Relaxed structures from a DFT study of the bcc Mo(110) / 28.3 O atoms per nm² / bcc W(110) junction

They can include metastable forms and reference structures, such as a clean host or a free molecule. Learned potentials proposed many of the starting structures, and made any amorphous part.

The stack (Mo42O16W39), relaxed in r2SCAN under constraints:
97
Lattice="7.7401 0 0 2.58 7.2975 0 0 0 37" pbc="T T F"
Mo 3.87 0 6.5
Mo 1.29 0.912 6.5
Mo 6.45 1.824 6.5
Mo 3.87 2.737 6.5
Mo 1.29 3.649 6.5
Mo 6.45 4.561 6.5
Mo 3.87 5.473 6.5
Mo 9.03 6.385 6.5
Mo 0 0 8.722
Mo 5.16 0.912 8.722
Mo 2.58 1.824 8.722
Mo 7.74 2.737 8.722
Mo 5.16 3.649 8.722
Mo 2.58 4.561 8.722
Mo 7.74 5.473 8.722
Mo 5.16 6.385 8.722
Mo 1.295 0.904 10.942
Mo 6.451 1.823 10.935
Mo 3.871 2.731 10.938
Mo 1.288 3.646 10.935
Mo 6.448 4.566 10.935
Mo 3.867 5.468 10.932
Mo 9.036 6.387 10.942
Mo 6.444 7.293 10.936
Mo 7.773 2.71 13.149
Mo 5.175 0.884 13.175
Mo 2.598 1.789 13.189
Mo 5.163 3.623 13.153
Mo 2.604 4.536 13.184
Mo 7.764 5.454 13.168
Mo 5.192 6.354 13.21
Mo 2.608 7.254 13.177
Mo 6.474 1.659 15.289
Mo 1.366 0.816 15.424
Mo 3.967 2.646 15.44
Mo 1.41 3.547 15.402
Mo 6.565 4.424 15.352
Mo 3.916 5.371 15.456
Mo 9.066 6.244 15.46
Mo 6.512 7.177 15.476
O 2.316 2.227 16.579
O 2.291 4.966 16.621
O 4.85 6.783 16.605
O 7.395 0.494 16.705
O 4.956 1.411 16.719
O 4.904 4.092 16.696
O 7.333 5.784 16.738
O 7.555 3.181 16.837
Mo 6.507 1.816 18.103
Mo 6.422 4.236 18.095
O 5.339 2.964 19.222
O 5.548 0.423 19.284
O 7.876 4.73 19.422
O 2.661 0.829 19.522
O 2.767 6.39 19.528
O 7.859 1.835 19.552
O 2.671 3.584 19.557
O 5.357 5.37 19.559
W 4.321 1.138 20.741
W 1.715 2.16 20.738
W 4.324 3.886 20.716
W 1.783 4.958 20.721
W 4.367 6.717 20.728
W 6.955 0.38 20.788
W 6.955 5.756 20.844
W 5.614 2.218 22.933
W 3.027 0.394 22.989
W 8.183 1.324 22.995
W 3.026 3.128 22.96
W 8.192 4.04 22.958
W 5.612 4.933 22.958
W 3.041 5.86 22.975
W 8.199 6.781 22.996
W 6.881 0.406 25.229
W 4.308 1.324 25.213
W 1.723 2.225 25.232
W 6.881 3.146 25.218
W 4.3 4.048 25.22
W 9.461 4.959 25.215
W 6.886 5.881 25.221
W 4.304 6.784 25.23
W 3.013 0.408 27.47
W 8.173 1.321 27.47
W 5.593 2.233 27.47
W 3.013 3.145 27.47
W 8.173 4.057 27.47
W 5.593 4.969 27.47
W 3.013 5.881 27.47
W 8.173 6.794 27.47
W 6.883 0.408 29.716
W 4.303 1.321 29.716
W 1.723 2.233 29.716
W 6.883 3.145 29.716
W 4.303 4.057 29.716
W 9.463 4.969 29.716
W 6.883 5.881 29.716
W 4.303 6.794 29.716

The stack (Mo41O16W40), relaxed in r2SCAN under constraints:
97
Lattice="7.7401 0 0 2.58 7.2975 0 0 0 37" pbc="T T F"
Mo 3.87 0 6.5
Mo 1.29 0.912 6.5
Mo 6.45 1.824 6.5
Mo 3.87 2.737 6.5
Mo 1.29 3.649 6.5
Mo 6.45 4.561 6.5
Mo 3.87 5.473 6.5
Mo 9.03 6.385 6.5
Mo 0 0 8.722
Mo 5.16 0.912 8.722
Mo 2.58 1.824 8.722
Mo 7.74 2.737 8.722
Mo 5.16 3.649 8.722
Mo 2.58 4.561 8.722
Mo 7.74 5.473 8.722
Mo 5.16 6.385 8.722
Mo 1.295 0.911 10.939
Mo 6.447 1.82 10.936
Mo 3.87 2.73 10.939
Mo 9.026 3.652 10.935
Mo 6.45 4.557 10.937
Mo 3.874 5.473 10.937
Mo 9.033 6.385 10.938
Mo 6.456 7.288 10.932
Mo 5.191 0.875 13.191
Mo 2.612 1.78 13.152
Mo 7.747 2.707 13.161
Mo 5.182 3.621 13.185
Mo 2.605 4.544 13.162
Mo 7.763 5.445 13.198
Mo 5.185 6.343 13.191
Mo 2.6 7.27 13.184
Mo 1.389 3.503 15.28
Mo 1.359 0.786 15.398
Mo 6.547 1.723 15.429
Mo 3.961 2.626 15.399
Mo 3.929 5.345 15.428
Mo 6.52 7.198 15.437
Mo 6.507 4.443 15.475
Mo 9.116 6.289 15.474
O 7.461 0.412 16.604
O 4.882 1.317 16.574
O 4.86 4.047 16.604
O 7.454 5.873 16.593
O 4.868 6.779 16.572
O 2.257 2.276 16.718
O 7.573 3.246 16.765
O 2.151 4.885 16.763
Mo 1.385 3.511 18.017
O 8.352 2.111 19.405
O 2.963 3.773 19.403
O 8.261 4.733 19.437
O 5.657 0.218 19.542
O 3.071 1.127 19.53
O 5.656 2.95 19.519
O 5.645 5.682 19.541
O 3.071 6.595 19.52
W 1.407 0.731 20.697
W 6.577 1.656 20.725
W 4 2.565 20.697
W 6.559 4.378 20.745
W 3.983 5.295 20.725
W 9.163 6.22 20.745
W 6.578 7.112 20.718
W 1.399 3.495 20.84
W 5.341 0.655 22.967
W 2.76 1.563 22.963
W 7.915 2.465 22.998
W 5.34 3.384 22.976
W 2.773 4.301 22.999
W 7.916 5.218 22.994
W 5.337 6.126 22.968
W 2.764 7.035 22.977
W 1.488 0.625 25.238
W 6.646 1.537 25.24
W 4.069 2.45 25.238
W 1.491 3.359 25.241
W 6.649 4.277 25.239
W 4.071 5.188 25.24
W 9.226 6.098 25.239
W 6.646 7.015 25.238
W 5.361 0.62 27.484
W 2.781 1.533 27.484
W 7.941 2.445 27.484
W 5.361 3.357 27.484
W 2.781 4.269 27.484
W 7.941 5.181 27.484
W 5.361 6.094 27.484
W 2.781 7.006 27.484
W 1.491 0.62 29.73
W 6.651 1.533 29.73
W 4.071 2.445 29.73
W 1.491 3.357 29.73
W 6.651 4.269 29.73
W 4.071 5.181 29.73
W 9.231 6.094 29.73
W 6.651 7.006 29.73

The stack (Mo41O16W40), relaxed in r2SCAN under constraints:
97
Lattice="7.7401 0 0 2.58 7.2975 0 0 0 37" pbc="T T F"
Mo 3.87 0 6.5
Mo 1.29 0.912 6.5
Mo 6.45 1.824 6.5
Mo 3.87 2.737 6.5
Mo 1.29 3.649 6.5
Mo 6.45 4.561 6.5
Mo 3.87 5.473 6.5
Mo 9.03 6.385 6.5
Mo 0 0 8.722
Mo 5.16 0.912 8.722
Mo 2.58 1.824 8.722
Mo 7.74 2.737 8.722
Mo 5.16 3.649 8.722
Mo 2.58 4.561 8.722
Mo 7.74 5.473 8.722
Mo 5.16 6.385 8.722
Mo 1.294 0.906 10.932
Mo 6.454 1.823 10.935
Mo 3.873 2.73 10.932
Mo 1.291 3.647 10.939
Mo 6.454 4.562 10.942
Mo 3.871 5.468 10.935
Mo 9.026 6.381 10.942
Mo 6.452 7.295 10.935
Mo 5.178 0.881 13.184
Mo 2.601 1.795 13.178
Mo 7.761 2.704 13.175
Mo 5.183 3.623 13.171
Mo 2.604 4.529 13.176
Mo 7.762 5.443 13.187
Mo 5.186 6.358 13.185
Mo 2.599 7.267 13.17
Mo 1.376 0.821 15.408
Mo 6.517 1.694 15.399
Mo 3.923 2.623 15.409
Mo 6.481 4.417 15.396
Mo 3.965 5.362 15.4
Mo 9.152 6.306 15.393
Mo 1.329 3.588 15.503
Mo 6.52 7.193 15.481
O 7.451 0.409 16.576
O 4.876 1.31 16.573
O 2.298 2.218 16.594
O 4.867 4.055 16.578
O 4.875 6.782 16.574
O 7.399 3.133 16.731
O 2.313 5.013 16.731
O 7.401 5.951 16.808
Mo 8.353 4.599 17.775
O 1.45 3.414 19.198
O 6.759 4.35 19.222
O 9.119 6.019 19.222
O 6.611 1.587 19.345
O 4.033 5.236 19.344
O 1.44 0.685 19.354
O 4.028 2.515 19.354
O 6.605 7.071 19.367
W 7.52 0.282 20.543
W 4.955 1.192 20.539
W 2.369 2.116 20.504
W 4.962 3.945 20.544
W 4.955 6.666 20.539
W 7.508 3.003 20.561
W 2.4 4.865 20.56
W 7.524 5.774 20.598
W 3.715 0.208 22.792
W 1.142 1.109 22.779
W 6.303 2.022 22.793
W 3.724 2.934 22.778
W 8.883 3.847 22.786
W 6.3 4.758 22.803
W 3.724 5.671 22.793
W 8.885 6.586 22.804
W 7.609 0.172 25.05
W 2.449 2.001 25.049
W 7.612 2.908 25.047
W 5.033 3.824 25.05
W 2.452 4.731 25.047
W 7.611 5.645 25.049
W 5.027 1.087 25.053
W 5.03 6.562 25.053
W 3.744 0.168 27.295
W 1.164 1.08 27.295
W 6.324 1.992 27.295
W 3.744 2.904 27.295
W 8.904 3.816 27.295
W 6.324 4.728 27.295
W 3.744 5.641 27.295
W 8.904 6.553 27.295
W 7.614 0.168 29.541
W 5.034 1.08 29.541
W 2.454 1.992 29.541
W 7.614 2.904 29.541
W 5.034 3.816 29.541
W 2.454 4.728 29.541
W 7.614 5.641 29.541
W 5.034 6.553 29.541

The stack (Mo40O16W40), relaxed in r2SCAN under constraints:
96
Lattice="7.7401 0 0 2.58 7.2975 0 0 0 37" pbc="T T F"
Mo 3.87 0 6.5
Mo 1.29 0.912 6.5
Mo 6.45 1.824 6.5
Mo 3.87 2.737 6.5
Mo 1.29 3.649 6.5
Mo 6.45 4.561 6.5
Mo 3.87 5.473 6.5
Mo 9.03 6.385 6.5
Mo 0 0 8.722
Mo 5.16 0.912 8.722
Mo 2.58 1.824 8.722
Mo 7.74 2.737 8.722
Mo 5.16 3.649 8.722
Mo 2.58 4.561 8.722
Mo 7.74 5.473 8.722
Mo 5.16 6.385 8.722
Mo 1.293 0.906 10.937
Mo 6.453 1.818 10.937
Mo 3.873 2.73 10.937
Mo 1.293 3.643 10.937
Mo 6.453 4.555 10.937
Mo 3.873 5.467 10.937
Mo 9.033 6.379 10.937
Mo 6.453 7.291 10.937
Mo 5.186 0.877 13.182
Mo 2.606 1.789 13.182
Mo 7.766 2.701 13.182
Mo 5.186 3.613 13.182
Mo 2.606 4.526 13.182
Mo 7.766 5.438 13.182
Mo 5.186 6.35 13.182
Mo 2.606 7.262 13.182
Mo 1.359 0.807 15.425
Mo 6.519 1.72 15.425
Mo 3.939 2.632 15.425
Mo 1.359 3.544 15.425
Mo 6.519 4.456 15.425
Mo 3.939 5.368 15.425
Mo 9.099 6.28 15.425
Mo 6.519 7.193 15.425
O 7.457 0.393 16.581
O 4.877 1.305 16.581
O 2.297 2.217 16.581
O 7.457 3.13 16.581
O 4.877 4.042 16.581
O 2.297 4.954 16.581
O 7.457 5.866 16.581
O 4.877 6.778 16.581
O 3.624 0.342 19.238
O 1.044 1.254 19.238
O 6.204 2.166 19.237
O 3.624 3.078 19.237
O 8.785 3.991 19.238
O 6.205 4.903 19.238
O 3.624 5.815 19.238
O 8.785 6.727 19.237
W 5.275 0.745 20.423
W 2.695 1.657 20.423
W 7.855 2.569 20.423
W 5.275 3.481 20.423
W 2.695 4.393 20.423
W 7.855 5.306 20.423
W 5.275 6.218 20.423
W 2.695 7.13 20.423
W 1.36 0.813 22.67
W 6.52 1.726 22.67
W 3.94 2.638 22.67
W 1.36 3.55 22.67
W 6.52 4.462 22.67
W 3.94 5.374 22.67
W 9.1 6.286 22.67
W 6.52 7.199 22.67
W 5.212 0.837 24.93
W 2.632 1.749 24.93
W 7.792 2.662 24.931
W 5.212 3.574 24.93
W 2.632 4.486 24.93
W 7.793 5.398 24.93
W 5.212 6.31 24.93
W 2.632 7.223 24.93
W 1.339 0.844 27.177
W 6.499 1.756 27.177
W 3.919 2.669 27.177
W 1.339 3.581 27.177
W 6.499 4.493 27.177
W 3.919 5.405 27.177
W 9.079 6.317 27.177
W 6.499 7.229 27.177
W 5.209 0.844 29.423
W 2.629 1.756 29.423
W 7.789 2.669 29.423
W 5.209 3.581 29.423
W 2.629 4.493 29.423
W 7.789 5.405 29.423
W 5.209 6.317 29.423
W 2.629 7.229 29.423

The stack (Mo42O16W40), relaxed in r2SCAN under constraints:
98
Lattice="7.7401 0 0 2.58 7.2975 0 0 0 37" pbc="T T F"
Mo 3.87 0 6.5
Mo 1.29 0.912 6.5
Mo 6.45 1.824 6.5
Mo 3.87 2.737 6.5
Mo 1.29 3.649 6.5
Mo 6.45 4.561 6.5
Mo 3.87 5.473 6.5
Mo 9.03 6.385 6.5
Mo 0 0 8.722
Mo 5.16 0.912 8.722
Mo 2.58 1.824 8.722
Mo 7.74 2.737 8.722
Mo 5.16 3.649 8.722
Mo 2.58 4.561 8.722
Mo 7.74 5.473 8.722
Mo 5.16 6.385 8.722
Mo 1.291 0.911 10.942
Mo 6.45 1.819 10.934
Mo 3.867 2.733 10.942
Mo 1.291 3.644 10.944
Mo 6.45 4.558 10.933
Mo 3.87 5.473 10.934
Mo 9.03 6.382 10.938
Mo 6.45 7.295 10.934
Mo 5.182 0.87 13.184
Mo 2.611 1.783 13.191
Mo 7.765 2.703 13.175
Mo 5.178 3.613 13.162
Mo 2.604 4.532 13.18
Mo 7.764 5.45 13.18
Mo 5.194 6.363 13.177
Mo 2.613 7.265 13.183
Mo 1.379 0.801 15.439
Mo 6.499 1.665 15.406
Mo 3.953 2.605 15.414
Mo 1.365 3.527 15.37
Mo 6.48 4.415 15.356
Mo 3.985 5.373 15.408
Mo 9.137 6.284 15.433
Mo 6.536 7.164 15.493
O 7.456 0.401 16.598
O 4.872 1.296 16.616
O 7.377 3.124 16.638
O 4.874 4.051 16.602
O 4.888 6.784 16.619
O 2.38 5.021 16.683
O 7.502 5.75 16.716
O 2.281 2.371 16.772
Mo 2.062 3.816 18.307
Mo 7.684 4.314 18.297
O 2.257 2.358 19.948
O 7.454 5.768 19.897
O 4.86 1.345 20.034
O 7.371 3.114 19.978
O 4.869 4.078 20.05
O 2.363 5.006 20.013
O 4.874 6.83 20.038
O 7.452 0.433 20.052
W 5.786 0.042 21.241
W 3.206 0.971 21.2
W 8.347 1.862 21.249
W 5.76 2.766 21.27
W 3.247 3.719 21.312
W 8.373 4.611 21.297
W 5.791 5.529 21.263
W 3.238 6.465 21.269
W 7.135 0.868 23.5
W 4.553 1.773 23.505
W 1.981 2.687 23.503
W 7.14 3.602 23.505
W 4.568 4.521 23.52
W 1.983 5.432 23.509
W 7.138 6.347 23.496
W 4.564 7.262 23.5
W 3.29 0.844 25.765
W 0.709 1.757 25.763
W 5.87 2.666 25.766
W 3.291 3.581 25.767
W 8.451 4.493 25.759
W 5.874 5.406 25.761
W 3.292 6.319 25.765
W 8.45 7.227 25.76
W 7.163 0.838 28.008
W 4.583 1.75 28.008
W 2.003 2.662 28.008
W 7.163 3.575 28.008
W 4.583 4.487 28.008
W 2.003 5.399 28.008
W 7.163 6.311 28.008
W 4.583 7.223 28.008
W 3.293 0.838 30.254
W 0.713 1.75 30.254
W 5.873 2.662 30.254
W 3.293 3.575 30.254
W 8.453 4.487 30.254
W 5.873 5.399 30.254
W 3.293 6.311 30.254
W 8.453 7.223 30.254

The stack (Mo42O16W40, net moment 0.1 μB), relaxed in r2SCAN under constraints:
98
Lattice="7.7401 0 0 2.58 7.2975 0 0 0 37" pbc="T T F"
Mo 3.87 0 6.5
Mo 1.29 0.912 6.5
Mo 6.45 1.824 6.5
Mo 3.87 2.737 6.5
Mo 1.29 3.649 6.5
Mo 6.45 4.561 6.5
Mo 3.87 5.473 6.5
Mo 9.03 6.385 6.5
Mo 0 0 8.722
Mo 5.16 0.912 8.722
Mo 2.58 1.824 8.722
Mo 7.74 2.737 8.722
Mo 5.16 3.649 8.722
Mo 2.58 4.561 8.722
Mo 7.74 5.473 8.722
Mo 5.16 6.385 8.722
Mo 3.87 0.001 10.942
Mo 1.29 0.912 10.934
Mo 6.445 1.824 10.942
Mo 3.869 2.738 10.933
Mo 9.029 3.65 10.933
Mo 6.445 4.563 10.935
Mo 3.868 5.475 10.937
Mo 9.026 6.387 10.944
Mo 7.72 0.031 13.179
Mo 5.13 0.955 13.191
Mo 2.571 1.863 13.177
Mo 7.712 2.765 13.162
Mo 5.126 3.684 13.186
Mo 2.566 4.59 13.18
Mo 7.714 5.507 13.175
Mo 5.14 6.426 13.183
Mo 3.798 0.123 15.438
Mo 1.241 1.059 15.407
Mo 6.358 1.951 15.413
Mo 8.907 3.729 15.357
Mo 6.322 4.664 15.406
Mo 3.814 5.611 15.435
Mo 8.949 6.501 15.368
Mo 3.778 2.867 15.495
O 2.871 1.438 16.619
O 8.027 2.335 16.602
O 5.432 3.252 16.616
O 7.992 5.007 16.639
O 5.448 5.986 16.599
O 2.763 4.246 16.72
O 2.953 6.963 16.683
O 5.574 0.449 16.766
Mo 9.211 4.903 18.3
Mo 9.448 7.066 18.301
O 5.567 0.464 19.9
O 2.777 4.227 19.941
O 2.868 1.436 20.032
O 8.026 2.338 20.046
O 5.432 3.252 20.034
O 7.991 5.014 20.008
O 5.442 5.986 20.05
O 2.944 6.96 19.977
W 3.787 0.129 21.239
W 3.77 2.873 21.196
W 3.796 5.618 21.245
W 1.228 1.064 21.269
W 6.352 1.956 21.261
W 8.906 3.75 21.308
W 6.322 4.673 21.266
W 8.939 6.512 21.296
W 7.717 0.038 23.503
W 5.13 0.956 23.494
W 2.564 1.867 23.502
W 7.708 2.77 23.518
W 5.125 3.686 23.497
W 2.559 4.597 23.501
W 7.71 5.509 23.506
W 5.136 6.428 23.497
W 3.862 0.011 25.757
W 1.282 0.923 25.763
W 6.437 1.833 25.758
W 3.86 2.748 25.762
W 9.02 3.66 25.764
W 6.437 4.572 25.763
W 3.86 5.485 25.76
W 9.019 6.396 25.757
W 7.734 0.006 28.005
W 5.154 0.918 28.005
W 2.574 1.831 28.005
W 7.734 2.743 28.005
W 5.154 3.655 28.005
W 2.574 4.567 28.005
W 7.734 5.479 28.005
W 5.154 6.392 28.005
W 3.864 0.006 30.251
W 1.284 0.918 30.251
W 6.444 1.831 30.251
W 3.864 2.743 30.251
W 9.024 3.655 30.251
W 6.444 4.567 30.251
W 3.864 5.479 30.251
W 9.024 6.392 30.251

One of the parted halves (Mo42O8), relaxed in r2SCAN with the first 16 atoms held:
50
Lattice="7.7401 0 0 2.58 7.2975 0 0 0 37" pbc="T T F"
Mo 3.87 0 6.5
Mo 1.29 0.912 6.5
Mo 6.45 1.824 6.5
Mo 3.87 2.737 6.5
Mo 1.29 3.649 6.5
Mo 6.45 4.561 6.5
Mo 3.87 5.473 6.5
Mo 9.03 6.385 6.5
Mo 0 0 8.722
Mo 5.16 0.912 8.722
Mo 2.58 1.824 8.722
Mo 7.74 2.737 8.722
Mo 5.16 3.649 8.722
Mo 2.58 4.561 8.722
Mo 7.74 5.473 8.722
Mo 5.16 6.385 8.722
Mo 3.871 0.012 10.94
Mo 1.294 0.906 10.947
Mo 6.438 1.826 10.945
Mo 3.863 2.749 10.933
Mo 1.293 3.642 10.942
Mo 3.872 5.473 10.935
Mo 9.038 6.374 10.944
Mo 6.447 4.567 10.953
Mo 7.72 0.02 13.149
Mo 5.136 0.926 13.142
Mo 7.736 5.49 13.146
Mo 2.563 1.85 13.203
Mo 7.732 2.742 13.157
Mo 5.139 3.681 13.198
Mo 2.568 4.578 13.222
Mo 5.159 6.404 13.192
Mo 6.447 1.844 15.317
Mo 1.235 0.977 15.353
Mo 9.027 3.884 15.375
Mo 6.432 4.569 15.355
Mo 3.77 5.675 15.446
Mo 8.957 6.495 15.438
Mo 6.403 7.279 15.383
Mo 3.852 2.68 15.498
O 5.514 3.166 16.507
O 5.453 5.863 16.538
O 2.867 1.287 16.563
O 7.976 2.012 16.828
O 2.944 4.061 16.803
Mo 6.92 0.711 17.844
Mo 9.524 5.187 17.878
O 8.153 4.544 18.601
O 5.571 1.253 18.663
O 2.537 6.607 18.845

One of the parted halves (O8W40), relaxed in r2SCAN with the first 16 atoms held:
48
Lattice="7.7401 0 0 2.58 7.2975 0 0 0 37" pbc="T T F"
W 7.734 0.006 28.005
W 5.154 0.918 28.005
W 2.574 1.831 28.005
W 7.734 2.743 28.005
W 5.154 3.655 28.005
W 2.574 4.567 28.005
W 7.734 5.479 28.005
W 5.154 6.392 28.005
W 3.864 0.006 30.251
W 1.284 0.918 30.251
W 6.444 1.831 30.251
W 3.864 2.743 30.251
W 9.024 3.655 30.251
W 6.444 4.567 30.251
W 3.864 5.479 30.251
W 9.024 6.392 30.251
O 7.44 0.415 20.066
O 4.86 1.327 20.065
O 2.28 2.239 20.066
O 7.439 3.151 20.065
O 4.86 4.063 20.065
O 2.281 4.976 20.066
O 7.439 5.888 20.065
O 4.86 6.801 20.066
W 1.351 0.816 21.254
W 6.511 1.729 21.254
W 3.931 2.641 21.254
W 1.352 3.553 21.254
W 6.511 4.465 21.254
W 3.931 5.377 21.254
W 9.091 6.289 21.254
W 6.512 7.202 21.254
W 5.177 0.886 23.501
W 2.596 1.798 23.5
W 7.756 2.71 23.501
W 5.176 3.622 23.501
W 2.597 4.535 23.5
W 7.756 5.447 23.501
W 5.177 6.359 23.5
W 2.596 7.271 23.501
W 1.288 0.911 25.76
W 6.448 1.823 25.76
W 3.868 2.735 25.76
W 9.028 3.647 25.76
W 6.448 4.56 25.76
W 3.868 5.471 25.76
W 9.028 6.384 25.76
W 6.448 7.296 25.76

One of the parted halves (Mo42O9), relaxed in r2SCAN with the first 16 atoms held:
51
Lattice="7.7401 0 0 2.58 7.2975 0 0 0 37" pbc="T T F"
Mo 3.87 0 6.5
Mo 1.29 0.912 6.5
Mo 6.45 1.824 6.5
Mo 3.87 2.737 6.5
Mo 1.29 3.649 6.5
Mo 6.45 4.561 6.5
Mo 3.87 5.473 6.5
Mo 9.03 6.385 6.5
Mo 0 0 8.722
Mo 5.16 0.912 8.722
Mo 2.58 1.824 8.722
Mo 7.74 2.737 8.722
Mo 5.16 3.649 8.722
Mo 2.58 4.561 8.722
Mo 7.74 5.473 8.722
Mo 5.16 6.385 8.722
Mo 3.877 0.009 10.94
Mo 1.293 0.908 10.948
Mo 6.443 1.827 10.938
Mo 3.865 2.751 10.941
Mo 1.292 3.646 10.937
Mo 3.875 5.473 10.929
Mo 9.037 6.38 10.946
Mo 6.445 4.566 10.957
Mo 7.711 0.031 13.15
Mo 5.136 0.933 13.159
Mo 2.562 1.854 13.177
Mo 7.729 2.751 13.176
Mo 5.134 3.677 13.202
Mo 2.564 4.591 13.217
Mo 7.733 5.486 13.158
Mo 5.149 6.407 13.19
Mo 3.77 0.038 15.339
Mo 9.061 3.803 15.322
Mo 1.234 0.985 15.367
Mo 6.443 1.848 15.359
Mo 6.422 4.604 15.384
Mo 3.753 5.696 15.433
Mo 3.874 2.732 15.5
Mo 8.931 6.532 15.463
O 5.45 5.909 16.531
O 2.879 1.331 16.569
O 5.516 3.16 16.558
O 8.152 5.029 16.721
O 2.977 4.116 16.8
O 7.957 1.961 16.865
Mo 7.055 0.553 17.897
Mo 1.852 5.049 18.098
O 5.724 1.044 18.773
O 2.809 6.459 18.838
O 8.76 4.348 19.371

One of the parted halves (O7W40), relaxed in r2SCAN with the first 16 atoms held:
47
Lattice="7.7401 0 0 2.58 7.2975 0 0 0 37" pbc="T T F"
W 7.734 0.006 28.005
W 5.154 0.918 28.005
W 2.574 1.831 28.005
W 7.734 2.743 28.005
W 5.154 3.655 28.005
W 2.574 4.567 28.005
W 7.734 5.479 28.005
W 5.154 6.392 28.005
W 3.864 0.006 30.251
W 1.284 0.918 30.251
W 6.444 1.831 30.251
W 3.864 2.743 30.251
W 9.024 3.655 30.251
W 6.444 4.567 30.251
W 3.864 5.479 30.251
W 9.024 6.392 30.251
O 7.413 0.475 20.07
O 2.309 2.259 20.066
O 7.412 3.156 20.08
O 4.833 4.044 20.066
O 2.253 5.015 20.059
O 7.394 5.934 20.071
O 4.866 6.828 20.081
W 3.95 2.614 21.248
W 9.044 6.359 21.224
W 1.358 0.841 21.258
W 6.507 1.758 21.302
W 1.355 3.582 21.256
W 6.487 4.468 21.259
W 3.903 5.382 21.256
W 6.486 7.216 21.301
W 5.173 0.891 23.526
W 2.595 1.806 23.505
W 7.753 2.716 23.493
W 5.17 3.627 23.505
W 2.592 4.541 23.483
W 7.754 5.451 23.501
W 5.172 6.365 23.494
W 2.592 7.274 23.5
W 3.866 0.003 25.76
W 1.285 0.913 25.755
W 6.445 1.827 25.76
W 3.864 2.741 25.759
W 9.027 3.649 25.762
W 6.447 4.563 25.755
W 3.866 5.473 25.762
W 9.029 6.383 25.759

One of the parted halves (Mo42O10), relaxed in r2SCAN with the first 16 atoms held:
52
Lattice="7.7401 0 0 2.58 7.2975 0 0 0 37" pbc="T T F"
Mo 3.87 0 6.5
Mo 1.29 0.912 6.5
Mo 6.45 1.824 6.5
Mo 3.87 2.737 6.5
Mo 1.29 3.649 6.5
Mo 6.45 4.561 6.5
Mo 3.87 5.473 6.5
Mo 9.03 6.385 6.5
Mo 0 0 8.722
Mo 5.16 0.912 8.722
Mo 2.58 1.824 8.722
Mo 7.74 2.737 8.722
Mo 5.16 3.649 8.722
Mo 2.58 4.561 8.722
Mo 7.74 5.473 8.722
Mo 5.16 6.385 8.722
Mo 3.869 0.009 10.934
Mo 1.282 0.908 10.94
Mo 6.444 1.827 10.946
Mo 3.864 2.744 10.944
Mo 1.289 3.642 10.941
Mo 6.441 4.557 10.943
Mo 3.879 5.473 10.93
Mo 9.027 6.383 10.945
Mo 7.717 5.516 13.149
Mo 7.725 0.038 13.159
Mo 5.132 0.948 13.186
Mo 2.577 1.835 13.185
Mo 7.74 2.755 13.175
Mo 5.146 3.673 13.216
Mo 2.57 4.582 13.182
Mo 5.135 6.413 13.178
Mo 9.041 3.779 15.252
Mo 8.925 6.434 15.314
Mo 3.7 0.04 15.4
Mo 6.448 1.86 15.43
Mo 6.373 4.566 15.415
Mo 3.78 5.691 15.414
Mo 1.208 0.995 15.468
Mo 3.814 2.804 15.471
O 2.855 1.409 16.606
O 5.48 3.16 16.606
O 5.426 5.906 16.588
O 5.439 0.389 16.678
O 8.172 4.991 16.678
O 2.97 4.187 16.786
O 7.908 1.692 17.112
Mo 6.794 0.505 18.121
Mo 1.83 5.056 18.115
O 2.791 6.489 18.849
O 5.901 1.053 19.423
O 8.753 4.309 19.369

One of the parted halves (O6W40), relaxed in r2SCAN with the first 16 atoms held:
46
Lattice="7.7401 0 0 2.58 7.2975 0 0 0 37" pbc="T T F"
W 7.734 0.006 28.005
W 5.154 0.918 28.005
W 2.574 1.831 28.005
W 7.734 2.743 28.005
W 5.154 3.655 28.005
W 2.574 4.567 28.005
W 7.734 5.479 28.005
W 5.154 6.392 28.005
W 3.864 0.006 30.251
W 1.284 0.918 30.251
W 6.444 1.831 30.251
W 3.864 2.743 30.251
W 9.024 3.655 30.251
W 6.444 4.567 30.251
W 3.864 5.479 30.251
W 9.024 6.392 30.251
O 7.411 0.482 20.086
O 2.286 2.303 20.059
O 7.374 3.198 20.08
O 4.836 4.067 20.089
O 2.238 5.076 20.062
O 4.911 6.841 20.084
W 3.928 2.603 21.246
W 1.312 3.655 21.225
W 1.377 0.869 21.259
W 6.491 1.761 21.295
W 6.465 4.475 21.298
W 3.917 5.406 21.266
W 9.038 6.384 21.266
W 6.498 7.175 21.326
W 5.171 0.891 23.53
W 2.594 1.81 23.492
W 7.755 2.716 23.488
W 5.167 3.629 23.501
W 2.59 4.541 23.478
W 7.754 5.45 23.529
W 5.172 6.37 23.506
W 2.586 7.276 23.486
W 3.864 0.008 25.762
W 1.286 0.915 25.757
W 6.447 1.827 25.755
W 3.864 2.74 25.762
W 1.289 3.647 25.764
W 6.449 4.567 25.755
W 3.864 5.474 25.757
W 9.027 6.384 25.758

One of the parted halves (Mo42O8), relaxed in r2SCAN with the first 16 atoms held:
50
Lattice="7.7401 0 0 2.58 7.2975 0 0 0 37" pbc="T T F"
Mo 3.87 0 6.5
Mo 1.29 0.912 6.5
Mo 6.45 1.824 6.5
Mo 3.87 2.737 6.5
Mo 1.29 3.649 6.5
Mo 6.45 4.561 6.5
Mo 3.87 5.473 6.5
Mo 9.03 6.385 6.5
Mo 0 0 8.722
Mo 5.16 0.912 8.722
Mo 2.58 1.824 8.722
Mo 7.74 2.737 8.722
Mo 5.16 3.649 8.722
Mo 2.58 4.561 8.722
Mo 7.74 5.473 8.722
Mo 5.16 6.385 8.722
Mo 3.868 0.009 10.948
Mo 1.294 0.905 10.945
Mo 6.448 1.825 10.931
Mo 3.87 2.73 10.942
Mo 1.302 3.648 10.949
Mo 6.448 4.565 10.933
Mo 3.878 5.47 10.934
Mo 9.031 6.387 10.942
Mo 7.748 2.715 13.144
Mo 2.614 7.283 13.137
Mo 5.173 0.878 13.194
Mo 2.613 1.785 13.242
Mo 5.151 3.604 13.158
Mo 2.591 4.532 13.181
Mo 7.746 5.465 13.176
Mo 5.166 6.352 13.19
Mo 6.587 1.788 15.324
Mo 6.393 4.431 15.319
Mo 1.396 0.821 15.438
Mo 1.365 3.569 15.399
Mo 3.92 5.405 15.415
Mo 9.129 6.368 15.352
Mo 3.949 2.552 15.525
Mo 6.549 7.134 15.564
O 2.267 2.255 16.612
O 4.812 4.081 16.572
O 4.862 6.788 16.636
O 7.389 3.3 16.713
O 2.115 5.028 16.75
O 7.29 0.534 16.793
Mo 7.964 5.151 17.363
Mo 5.477 0.677 17.661
O 4.711 1.938 18.478
O 8.238 6.393 18.731
